Relaxed structures from a DFT study of Si on Se's site in free-standing monolayer 2H-MoSe2

They can include metastable forms and reference structures, such as a clean host or a free molecule. Learned potentials proposed many of the starting structures, and made any amorphous part.

A slab (Mo36Se71Si, charge -2, net moment 2 μB), relaxed in r2SCAN+rVV10:
108
Lattice="19.822 0 0 -9.911 17.1663 0 0 0 19" pbc="T T F"
Se 0.001 1.907 7.832
Se 3.329 1.89 7.823
Se 16.494 1.89 7.824
Se -1.648 4.798 7.825
Se 1.648 4.798 7.825
Se -8.231 16.2 7.826
Se 8.231 16.2 7.826
Se 6.614 1.903 7.86
Se 9.912 1.906 7.868
Se 13.209 1.904 7.86
Se 4.953 4.766 7.858
Se 8.26 4.767 7.866
Se 11.563 4.767 7.867
Se 14.87 4.766 7.859
Se -3.304 7.637 7.859
Se 0.001 7.643 7.856
Se 3.305 7.638 7.858
Se 6.606 7.63 7.867
Se 9.912 7.629 7.869
Se 13.217 7.63 7.867
Se -4.953 10.49 7.868
Se -1.651 10.496 7.865
Se 1.651 10.495 7.865
Se 4.954 10.49 7.868
Se 8.259 10.492 7.867
Se 11.564 10.492 7.867
Se -6.6 13.348 7.86
Se -3.299 13.35 7.865
Se 6.6 13.348 7.859
Se 0.001 13.351 7.868
Se 3.3 13.35 7.865
Se 9.911 13.354 7.857
Se -4.943 16.205 7.854
Se -1.646 16.211 7.865
Se 1.648 16.21 7.865
Se 4.944 16.205 7.855
Mo 9.912 -0.001 9.522
Mo 16.51 -0.002 9.497
Mo 14.871 2.85 9.503
Mo 1.679 2.874 9.46
Mo 4.953 2.851 9.503
Mo 8.259 2.859 9.52
Mo 11.565 2.859 9.52
Mo 18.145 2.875 9.461
Mo -3.292 5.726 9.503
Mo 0 5.73 9.498
Mo 3.294 5.726 9.502
Mo 6.605 5.719 9.517
Mo 9.911 5.72 9.522
Mo 13.218 5.72 9.517
Mo -4.952 8.583 9.52
Mo -1.653 8.587 9.516
Mo 1.654 8.587 9.516
Mo 4.952 8.583 9.52
Mo 8.258 8.584 9.521
Mo 11.565 8.584 9.522
Mo -6.604 11.447 9.52
Mo -3.302 11.445 9.522
Mo 0 11.445 9.522
Mo 3.302 11.445 9.522
Mo 6.605 11.447 9.52
Mo 9.912 11.45 9.517
Mo -8.253 14.31 9.503
Mo -4.951 14.304 9.515
Mo -1.65 14.305 9.522
Mo 1.651 14.305 9.522
Mo 4.952 14.303 9.516
Mo 8.253 14.31 9.503
Mo 9.912 17.138 9.46
Mo -6.598 17.164 9.497
Mo -3.301 17.162 9.515
Mo 3.301 17.163 9.516
Si 0.001 1.906 10.974
Se -8.269 16.238 11.15
Se 8.27 16.238 11.15
Se 3.278 1.904 11.152
Se 6.597 1.906 11.168
Se 9.912 1.907 11.175
Se 13.226 1.906 11.169
Se 16.546 1.904 11.152
Se -1.634 4.746 11.152
Se 1.635 4.747 11.15
Se 4.942 4.76 11.158
Se 8.256 4.767 11.174
Se 11.567 4.767 11.174
Se 14.882 4.76 11.158
Se -3.298 7.621 11.17
Se 0.001 7.624 11.163
Se 3.299 7.622 11.17
Se 6.603 7.626 11.173
Se 9.911 7.629 11.174
Se 13.219 7.627 11.173
Se -4.954 10.49 11.175
Se -1.651 10.489 11.175
Se 1.651 10.489 11.175
Se 4.955 10.49 11.175
Se 8.261 10.496 11.173
Se 11.562 10.496 11.173
Se -6.61 13.362 11.169
Se -3.305 13.353 11.175
Se 0.001 13.351 11.177
Se 3.306 13.353 11.175
Se 6.611 13.361 11.169
Se 9.912 13.367 11.16
Se -4.959 16.214 11.164
Se -1.652 16.214 11.175
Se 1.653 16.213 11.176
Se 4.961 16.214 11.164

A slab (Mo36Se71Si, charge -2), relaxed in HSE06:
108
Lattice="19.6876 0 0 -9.8438 17.05 0 0 0 19" pbc="T T F"
Se 0 1.895 7.801
Se 3.297 1.878 7.848
Se 16.391 1.877 7.848
Se -1.633 4.759 7.847
Se 1.633 4.758 7.849
Se -8.179 16.099 7.849
Se 8.181 16.098 7.848
Se 6.568 1.888 7.885
Se 9.844 1.891 7.895
Se 13.12 1.887 7.884
Se 4.919 4.735 7.881
Se 8.202 4.733 7.895
Se 11.485 4.733 7.895
Se 14.769 4.735 7.88
Se -3.277 7.586 7.884
Se 0 7.592 7.878
Se 3.278 7.586 7.885
Se 6.559 7.579 7.895
Se 9.844 7.578 7.898
Se 13.128 7.579 7.895
Se -4.918 10.421 7.895
Se -1.638 10.426 7.892
Se 1.639 10.426 7.892
Se 4.919 10.422 7.895
Se 8.201 10.422 7.895
Se 11.487 10.422 7.895
Se -6.553 13.26 7.885
Se -3.274 13.259 7.893
Se 0 13.261 7.895
Se 3.275 13.26 7.892
Se 6.555 13.26 7.884
Se 9.845 13.265 7.88
Se -4.909 16.096 7.878
Se -1.636 16.098 7.893
Se 1.636 16.098 7.892
Se 4.91 16.096 7.877
Mo 0 0.024 9.462
Mo -1.62 2.831 9.462
Mo 1.62 2.829 9.463
Mo 4.918 2.835 9.519
Mo 8.201 2.836 9.541
Mo 11.486 2.836 9.541
Mo 14.769 2.835 9.517
Mo -3.273 5.684 9.518
Mo -0.001 5.692 9.511
Mo 3.273 5.684 9.519
Mo 6.558 5.681 9.537
Mo 9.844 5.681 9.544
Mo 13.13 5.681 9.537
Mo -4.916 8.526 9.541
Mo -1.637 8.531 9.535
Mo 1.638 8.531 9.535
Mo 4.916 8.527 9.541
Mo 8.201 8.527 9.544
Mo 11.487 8.526 9.544
Mo -6.558 11.371 9.541
Mo -3.277 11.368 9.544
Mo 0 11.37 9.545
Mo 3.278 11.369 9.544
Mo 6.559 11.371 9.541
Mo 9.844 11.373 9.537
Mo -8.198 14.215 9.518
Mo -4.915 14.208 9.536
Mo -1.638 14.207 9.545
Mo 1.638 14.207 9.545
Mo 4.916 14.208 9.535
Mo 8.199 14.215 9.518
Mo -6.554 17.047 9.512
Mo -3.278 17.045 9.536
Mo 0 17.046 9.544
Mo 3.278 17.044 9.535
Mo 6.556 17.046 9.51
Si -0.001 1.895 11.199
Se 3.226 1.897 11.152
Se 6.544 1.891 11.182
Se 9.844 1.892 11.191
Se 13.144 1.891 11.181
Se 16.462 1.896 11.15
Se -1.615 4.687 11.151
Se 1.614 4.687 11.151
Se 4.899 4.724 11.17
Se 8.196 4.732 11.189
Se 11.492 4.732 11.188
Se 14.788 4.723 11.17
Se -3.269 7.563 11.182
Se 0 7.564 11.177
Se 3.269 7.564 11.182
Se 6.556 7.574 11.189
Se 9.844 7.578 11.192
Se 13.132 7.573 11.188
Se -4.92 10.42 11.191
Se -1.639 10.416 11.192
Se 1.64 10.417 11.192
Se 4.92 10.421 11.191
Se 8.204 10.428 11.189
Se 11.484 10.428 11.189
Se -6.569 13.279 11.182
Se -3.282 13.264 11.192
Se 0.001 13.261 11.196
Se 3.284 13.264 11.192
Se 6.569 13.279 11.182
Se 9.844 13.287 11.17
Se -4.933 16.11 11.178
Se -1.644 16.103 11.192
Se 1.644 16.103 11.192
Se 4.934 16.11 11.177
Se -8.232 16.151 11.151
Se 8.233 16.151 11.151

A slab (Mo36Se71Si, charge +1, net moment 1 μB), relaxed in HSE06:
108
Lattice="19.6876 0 0 -9.8438 17.05 0 0 0 19" pbc="T T F"
Se 3.348 1.886 7.819
Se 16.344 1.883 7.829
Se -1.664 4.805 7.812
Se 1.666 4.798 7.818
Se -8.156 16.048 7.813
Se 8.163 16.054 7.829
Se 6.591 1.891 7.868
Se 9.842 1.891 7.879
Se 13.099 1.894 7.873
Se 4.933 4.742 7.881
Se 8.208 4.738 7.879
Se 11.477 4.737 7.881
Se 14.748 4.746 7.877
Se -3.293 7.601 7.872
Se 0.001 7.588 7.881
Se 3.293 7.604 7.868
Se 6.567 7.581 7.879
Se 9.84 7.576 7.882
Se 13.117 7.583 7.88
Se -4.921 10.42 7.881
Se -1.64 10.428 7.877
Se 1.642 10.426 7.879
Se 4.919 10.42 7.88
Se 8.2 10.412 7.882
Se 11.485 10.41 7.88
Se -6.549 13.239 7.873
Se 6.549 13.239 7.873
Se 9.844 13.241 7.878
Se -3.274 13.257 7.878
Se 0 13.261 7.882
Se 3.277 13.26 7.881
Se -4.913 16.098 7.881
Se -1.634 16.1 7.879
Se 1.637 16.099 7.881
Se 4.907 16.094 7.875
Se -0.001 1.893 7.993
Mo 3.263 0.005 9.508
Mo 6.574 0.005 9.527
Mo 9.845 -0.001 9.534
Mo 13.12 0.003 9.529
Mo 4.949 2.822 9.515
Mo 8.21 2.842 9.532
Mo 11.474 2.84 9.533
Mo 14.742 2.834 9.518
Mo 1.799 2.933 9.47
Mo 17.893 2.954 9.474
Mo -3.284 5.704 9.515
Mo -0.005 5.664 9.507
Mo 3.278 5.716 9.514
Mo 6.571 5.688 9.529
Mo 9.843 5.684 9.534
Mo 13.116 5.69 9.53
Mo -1.648 8.535 9.526
Mo 1.651 8.532 9.527
Mo 4.926 8.531 9.532
Mo 8.204 8.524 9.535
Mo 11.479 8.522 9.535
Mo 14.76 8.53 9.532
Mo -3.28 11.367 9.533
Mo 0 11.367 9.533
Mo 3.282 11.368 9.534
Mo 6.556 11.358 9.534
Mo 9.845 11.355 9.531
Mo 13.126 11.359 9.533
Mo -8.187 14.195 9.516
Mo -4.916 14.196 9.527
Mo -1.64 14.208 9.533
Mo 1.639 14.207 9.534
Mo 4.922 14.202 9.53
Mo 8.185 14.192 9.518
Mo 9.864 16.86 9.475
Mo 6.558 17.047 9.513
Si -0.007 1.891 10.61
Se 3.302 1.897 11.173
Se 6.575 1.892 11.184
Se 9.841 1.892 11.188
Se 13.114 1.896 11.184
Se 16.387 1.896 11.172
Se 4.923 4.737 11.16
Se 8.203 4.737 11.185
Se 11.481 4.736 11.185
Se 14.759 4.741 11.167
Se -1.651 4.76 11.184
Se 1.653 4.753 11.172
Se -3.285 7.586 11.179
Se 0 7.569 11.159
Se 3.286 7.589 11.183
Se 6.563 7.577 11.185
Se 9.84 7.575 11.188
Se 13.12 7.58 11.186
Se -4.921 10.419 11.186
Se -1.64 10.421 11.185
Se 1.64 10.419 11.184
Se 4.919 10.418 11.188
Se 8.202 10.416 11.185
Se 11.484 10.414 11.186
Se -6.557 13.253 11.18
Se -3.279 13.261 11.186
Se -0.001 13.26 11.186
Se 3.281 13.262 11.185
Se 6.558 13.25 11.184
Se 9.845 13.252 11.168
Se -8.187 16.082 11.185
Se -4.929 16.107 11.16
Se -1.641 16.102 11.185
Se 1.641 16.102 11.185
Se 4.921 16.102 11.173
Se 8.195 16.084 11.172

A slab (Mo36Se71Si), relaxed in HSE06:
108
Lattice="19.6876 0 0 -9.8438 17.05 0 0 0 19" pbc="T T F"
Se 3.346 1.883 7.82
Se 16.342 1.883 7.82
Se -1.663 4.797 7.82
Se 1.663 4.797 7.82
Se -8.161 16.053 7.82
Se 8.161 16.053 7.821
Se 6.589 1.89 7.865
Se 9.844 1.891 7.878
Se 13.099 1.89 7.865
Se 4.931 4.741 7.878
Se 8.208 4.737 7.874
Se 11.48 4.737 7.874
Se 14.756 4.741 7.878
Se -3.29 7.603 7.865
Se 0 7.587 7.879
Se 3.291 7.603 7.865
Se 6.566 7.581 7.874
Se 9.844 7.578 7.879
Se 13.122 7.581 7.874
Se -4.919 10.421 7.878
Se -1.64 10.426 7.874
Se 1.64 10.426 7.874
Se 4.919 10.421 7.878
Se 8.202 10.415 7.874
Se 11.486 10.415 7.874
Se -6.545 13.241 7.865
Se 6.545 13.241 7.865
Se -3.275 13.259 7.874
Se 0 13.261 7.879
Se 3.275 13.259 7.874
Se 9.844 13.25 7.879
Se -4.914 16.098 7.879
Se -1.635 16.099 7.874
Se 1.636 16.099 7.874
Se 4.914 16.098 7.879
Se 0 1.894 7.987
Mo 3.27 0.007 9.506
Mo 6.575 0.003 9.523
Mo 13.113 0.003 9.523
Mo 16.418 0.007 9.506
Mo 4.949 2.823 9.512
Mo 8.208 2.842 9.527
Mo 11.479 2.842 9.527
Mo 14.739 2.823 9.512
Mo 1.796 2.931 9.471
Mo 17.892 2.931 9.471
Mo -3.278 5.716 9.512
Mo 0 5.67 9.506
Mo 3.278 5.716 9.512
Mo 6.572 5.688 9.524
Mo 9.844 5.682 9.527
Mo 13.116 5.688 9.524
Mo -4.925 8.529 9.527
Mo -1.649 8.534 9.523
Mo 1.649 8.534 9.523
Mo 4.925 8.529 9.527
Mo 8.202 8.526 9.527
Mo 11.486 8.526 9.527
Mo -6.56 11.362 9.527
Mo -3.278 11.369 9.528
Mo 0 11.367 9.528
Mo 3.278 11.369 9.528
Mo 6.56 11.362 9.527
Mo 9.844 11.356 9.524
Mo -8.173 14.194 9.512
Mo -4.918 14.196 9.523
Mo -1.641 14.208 9.528
Mo 1.641 14.208 9.528
Mo 4.918 14.196 9.523
Mo 8.173 14.194 9.512
Mo 9.844 16.871 9.471
Mo 0 17.046 9.528
Si 0 1.894 10.61
Se 3.303 1.896 11.172
Se 6.575 1.891 11.179
Se 9.844 1.893 11.178
Se 13.113 1.891 11.179
Se 16.385 1.896 11.172
Se 4.924 4.737 11.155
Se 8.204 4.737 11.178
Se 11.483 4.737 11.178
Se 14.764 4.737 11.155
Se -1.653 4.754 11.172
Se 1.653 4.754 11.172
Se -3.285 7.59 11.179
Se 0 7.57 11.157
Se 3.285 7.59 11.179
Se 6.564 7.578 11.178
Se 9.844 7.578 11.176
Se 13.124 7.578 11.178
Se -4.92 10.42 11.178
Se -1.639 10.42 11.18
Se 1.639 10.42 11.18
Se 4.92 10.42 11.178
Se 8.204 10.418 11.178
Se 11.484 10.418 11.178
Se -6.554 13.252 11.179
Se -3.28 13.262 11.18
Se 0 13.261 11.178
Se 3.28 13.262 11.18
Se 6.554 13.252 11.179
Se 9.844 13.259 11.155
Se -8.194 16.083 11.172
Se -4.928 16.106 11.157
Se -1.64 16.101 11.18
Se 1.64 16.101 11.18
Se 4.928 16.106 11.157
Se 8.194 16.083 11.172

A slab (Mo36Se71Si, charge -1, net moment 1 μB), relaxed in HSE06:
108
Lattice="19.6876 0 0 -9.8438 17.05 0 0 0 19" pbc="T T F"
Se 0.001 1.894 7.837
Se 3.312 1.876 7.825
Se 16.376 1.876 7.826
Se -1.639 4.772 7.826
Se 1.641 4.771 7.825
Se -8.171 16.085 7.825
Se 8.173 16.085 7.826
Se 6.573 1.89 7.864
Se 9.845 1.891 7.874
Se 13.116 1.89 7.864
Se 4.922 4.736 7.863
Se 8.205 4.734 7.872
Se 11.485 4.734 7.872
Se 14.767 4.736 7.863
Se -3.281 7.588 7.864
Se 0.001 7.594 7.861
Se 3.283 7.588 7.864
Se 6.562 7.579 7.872
Se 9.845 7.578 7.875
Se 13.127 7.579 7.872
Se -4.919 10.421 7.874
Se -1.639 10.426 7.872
Se 1.64 10.426 7.872
Se 4.92 10.421 7.874
Se 8.202 10.419 7.872
Se 11.487 10.419 7.872
Se -6.553 13.255 7.864
Se -3.274 13.258 7.871
Se 0.001 13.261 7.875
Se 3.276 13.259 7.872
Se 6.554 13.255 7.864
Se 9.844 13.261 7.863
Se -4.907 16.095 7.861
Se -1.635 16.099 7.871
Se 1.636 16.099 7.872
Se 4.909 16.095 7.861
Mo 4.924 2.832 9.501
Mo 8.204 2.839 9.521
Mo 11.485 2.839 9.521
Mo 14.765 2.832 9.502
Mo 1.673 2.86 9.452
Mo 18.016 2.86 9.452
Mo -3.273 5.689 9.502
Mo 0.001 5.69 9.495
Mo 3.274 5.689 9.502
Mo 6.562 5.682 9.517
Mo 9.845 5.681 9.522
Mo 13.127 5.682 9.517
Mo -4.919 8.526 9.521
Mo -1.64 8.531 9.516
Mo 1.642 8.531 9.516
Mo 4.92 8.526 9.521
Mo 8.202 8.526 9.522
Mo 11.487 8.526 9.522
Mo -6.56 11.368 9.521
Mo -3.278 11.368 9.524
Mo 0.001 11.368 9.524
Mo 3.279 11.368 9.524
Mo 6.561 11.368 9.521
Mo 9.845 11.368 9.517
Mo -8.193 14.212 9.502
Mo -4.916 14.205 9.516
Mo -1.638 14.207 9.524
Mo 1.64 14.207 9.524
Mo 4.917 14.205 9.517
Mo 8.195 14.212 9.502
Mo -6.555 17.046 9.494
Mo -3.275 17.047 9.516
Mo 0.001 17.047 9.524
Mo 3.276 17.047 9.517
Mo 6.557 17.046 9.495
Mo 9.845 17.013 9.452
Si 0 1.894 10.963
Se 3.255 1.892 11.142
Se 16.434 1.892 11.143
Se -1.625 4.713 11.143
Se 1.626 4.713 11.142
Se -8.214 16.127 11.142
Se 8.216 16.127 11.142
Se 6.554 1.893 11.164
Se 9.844 1.893 11.171
Se 13.135 1.893 11.165
Se 4.909 4.728 11.152
Se 8.2 4.734 11.169
Se 11.489 4.734 11.169
Se 14.78 4.728 11.152
Se -3.274 7.57 11.165
Se 0.001 7.571 11.157
Se 3.276 7.57 11.165
Se 6.56 7.575 11.169
Se 9.845 7.578 11.171
Se 13.129 7.575 11.169
Se -4.92 10.42 11.171
Se -1.639 10.418 11.173
Se 1.641 10.418 11.173
Se 4.922 10.42 11.171
Se 8.205 10.424 11.169
Se 11.484 10.424 11.169
Se -6.565 13.27 11.164
Se -3.282 13.262 11.173
Se 0.001 13.261 11.175
Se 3.283 13.262 11.173
Se 6.567 13.27 11.165
Se 9.845 13.277 11.152
Se -4.927 16.106 11.157
Se -1.642 16.103 11.173
Se 1.643 16.103 11.173
Se 4.929 16.106 11.157

A slab (Mo36Se71Si, charge +1, net moment 1 μB), relaxed in rev-vdW-DF2:
108
Lattice="19.8217 0 0 -9.9108 17.1661 0 0 0 19" pbc="T T F"
Se 3.36 1.895 7.801
Se 6.629 1.906 7.841
Se 9.911 1.905 7.847
Se 13.192 1.905 7.84
Se 16.462 1.895 7.8
Se -1.671 4.826 7.799
Se 1.669 4.823 7.8
Se 4.965 4.774 7.85
Se 8.264 4.77 7.847
Se 11.557 4.77 7.847
Se 14.856 4.775 7.849
Se 3.313 7.649 7.84
Se 6.611 7.633 7.847
Se 9.911 7.63 7.848
Se 13.211 7.634 7.848
Se -3.314 7.651 7.841
Se -4.953 10.492 7.848
Se -1.651 10.496 7.847
Se 1.652 10.496 7.846
Se 4.954 10.491 7.847
Se 8.258 10.485 7.847
Se 11.564 10.485 7.848
Se -6.594 13.332 7.842
Se -3.299 13.349 7.847
Se 3.299 13.349 7.846
Se 6.595 13.333 7.841
Se 9.912 13.339 7.85
Se 0 13.352 7.848
Se -8.219 16.167 7.8
Se -1.648 16.21 7.847
Se 1.647 16.209 7.846
Se 4.946 16.207 7.849
Se 8.221 16.169 7.8
Se 0 7.64 7.85
Se -4.946 16.208 7.851
Se 0 1.907 7.961
Mo 3.296 0.004 9.509
Mo 6.618 0.004 9.52
Mo 9.91 0 9.523
Mo 13.204 0.002 9.519
Mo 16.525 0.003 9.508
Mo 4.976 2.848 9.511
Mo 14.846 2.849 9.51
Mo 1.801 2.947 9.48
Mo 8.266 2.86 9.523
Mo 11.556 2.861 9.523
Mo 18.021 2.949 9.478
Mo -3.304 5.748 9.511
Mo -0.001 5.714 9.508
Mo 3.303 5.746 9.511
Mo 6.616 5.727 9.52
Mo 9.91 5.725 9.523
Mo 13.206 5.726 9.52
Mo -4.96 8.59 9.524
Mo -1.659 8.59 9.52
Mo 1.66 8.59 9.52
Mo 4.958 8.59 9.523
Mo 8.261 8.581 9.523
Mo 11.561 8.582 9.524
Mo -6.603 11.437 9.524
Mo -3.301 11.445 9.524
Mo 0 11.446 9.523
Mo 3.303 11.444 9.523
Mo 6.604 11.438 9.523
Mo 9.91 11.435 9.521
Mo -8.237 14.292 9.512
Mo -4.953 14.295 9.521
Mo -1.65 14.304 9.523
Mo 1.651 14.305 9.523
Mo 4.952 14.295 9.519
Mo 8.238 14.293 9.511
Mo 9.913 16.993 9.479
Si -0.001 1.907 10.662
Se 3.327 1.905 11.198
Se 6.619 1.907 11.198
Se 9.911 1.906 11.199
Se 13.203 1.906 11.197
Se 16.495 1.905 11.196
Se -1.662 4.791 11.198
Se 1.661 4.79 11.198
Se 4.96 4.771 11.181
Se 8.261 4.77 11.197
Se 11.56 4.769 11.197
Se 14.862 4.771 11.18
Se -3.308 7.641 11.198
Se 0 7.628 11.182
Se 3.309 7.64 11.198
Se 6.609 7.631 11.197
Se 9.911 7.629 11.199
Se 13.212 7.631 11.198
Se -4.953 10.492 11.201
Se -1.65 10.492 11.198
Se 1.651 10.492 11.198
Se 4.954 10.491 11.2
Se 8.259 10.487 11.198
Se 11.563 10.487 11.198
Se -6.6 13.342 11.199
Se 6.601 13.342 11.197
Se 9.911 13.346 11.181
Se -3.301 13.352 11.199
Se 0.001 13.352 11.198
Se 3.302 13.351 11.198
Se -8.245 16.193 11.199
Se -4.956 16.213 11.182
Se -1.651 16.211 11.198
Se 1.651 16.211 11.198
Se 4.956 16.213 11.182
Se 8.245 16.193 11.197

A slab (Mo36Se71Si), relaxed in rev-vdW-DF2:
108
Lattice="19.8217 0 0 -9.9108 17.1661 0 0 0 19" pbc="T T F"
Se 3.362 1.895 7.802
Se 6.631 1.904 7.841
Se 13.191 1.904 7.841
Se 16.461 1.895 7.802
Se -1.669 4.824 7.802
Se 1.67 4.825 7.802
Se 8.263 4.769 7.849
Se 11.559 4.769 7.849
Se 6.61 7.632 7.849
Se 13.212 7.632 7.849
Se -3.312 7.651 7.841
Se 3.312 7.651 7.841
Se -1.651 10.496 7.849
Se 1.651 10.496 7.848
Se 8.258 10.486 7.849
Se 11.564 10.486 7.849
Se -6.592 13.333 7.841
Se -3.298 13.349 7.848
Se 3.298 13.349 7.848
Se 6.593 13.333 7.841
Se -8.219 16.169 7.802
Se -1.646 16.209 7.848
Se 1.647 16.209 7.848
Se 8.219 16.168 7.801
Se 9.911 1.905 7.852
Se 4.963 4.773 7.853
Se 14.859 4.773 7.853
Se 0 7.64 7.853
Se 9.911 7.629 7.853
Se -4.953 10.491 7.852
Se 4.954 10.491 7.851
Se 9.911 13.343 7.853
Se 0 13.351 7.853
Se -4.946 16.207 7.853
Se 4.947 16.207 7.854
Se 0.001 1.907 7.961
Mo 3.296 0.004 9.508
Mo 6.62 0.003 9.52
Mo 13.203 0.003 9.521
Mo 16.526 0.004 9.508
Mo 4.98 2.844 9.51
Mo 14.842 2.843 9.511
Mo 1.8 2.946 9.478
Mo 8.264 2.861 9.523
Mo 11.558 2.861 9.524
Mo 18.022 2.946 9.478
Mo 0 5.713 9.508
Mo 6.615 5.726 9.521
Mo 9.911 5.721 9.524
Mo 13.207 5.726 9.521
Mo -3.3 5.751 9.511
Mo 3.301 5.752 9.51
Mo -4.958 8.587 9.524
Mo -1.66 8.592 9.521
Mo 1.66 8.592 9.52
Mo 4.958 8.587 9.523
Mo 8.258 8.583 9.524
Mo 11.564 8.583 9.524
Mo -6.605 11.44 9.524
Mo -3.3 11.446 9.525
Mo 0 11.444 9.524
Mo 3.301 11.446 9.524
Mo 6.605 11.44 9.523
Mo 9.911 11.435 9.521
Mo -8.232 14.293 9.51
Mo -4.951 14.293 9.52
Mo -1.651 14.305 9.524
Mo 1.652 14.305 9.524
Mo 4.952 14.293 9.52
Mo 8.232 14.292 9.51
Mo 9.911 16.995 9.478
Mo 0 17.162 9.525
Si 0.001 1.907 10.654
Se 3.326 1.905 11.195
Se 6.619 1.905 11.198
Se 9.911 1.906 11.197
Se 13.203 1.905 11.198
Se 16.496 1.905 11.195
Se -1.661 4.788 11.195
Se 1.662 4.789 11.195
Se 4.957 4.769 11.177
Se 8.26 4.769 11.197
Se 11.562 4.769 11.197
Se 14.865 4.769 11.177
Se -3.307 7.64 11.198
Se 0 7.628 11.179
Se 3.308 7.64 11.198
Se 6.609 7.63 11.197
Se 9.911 7.629 11.195
Se 13.213 7.63 11.197
Se -4.954 10.491 11.197
Se -1.65 10.492 11.199
Se 1.651 10.492 11.198
Se 4.954 10.491 11.197
Se 8.26 10.489 11.197
Se 11.563 10.489 11.197
Se -6.599 13.343 11.198
Se 6.6 13.342 11.198
Se 9.911 13.349 11.177
Se -3.301 13.351 11.199
Se 0 13.351 11.196
Se 3.302 13.351 11.198
Se -8.246 16.194 11.195
Se -4.957 16.213 11.179
Se -1.65 16.211 11.198
Se 1.651 16.211 11.199
Se 4.957 16.213 11.179
Se 8.246 16.193 11.195
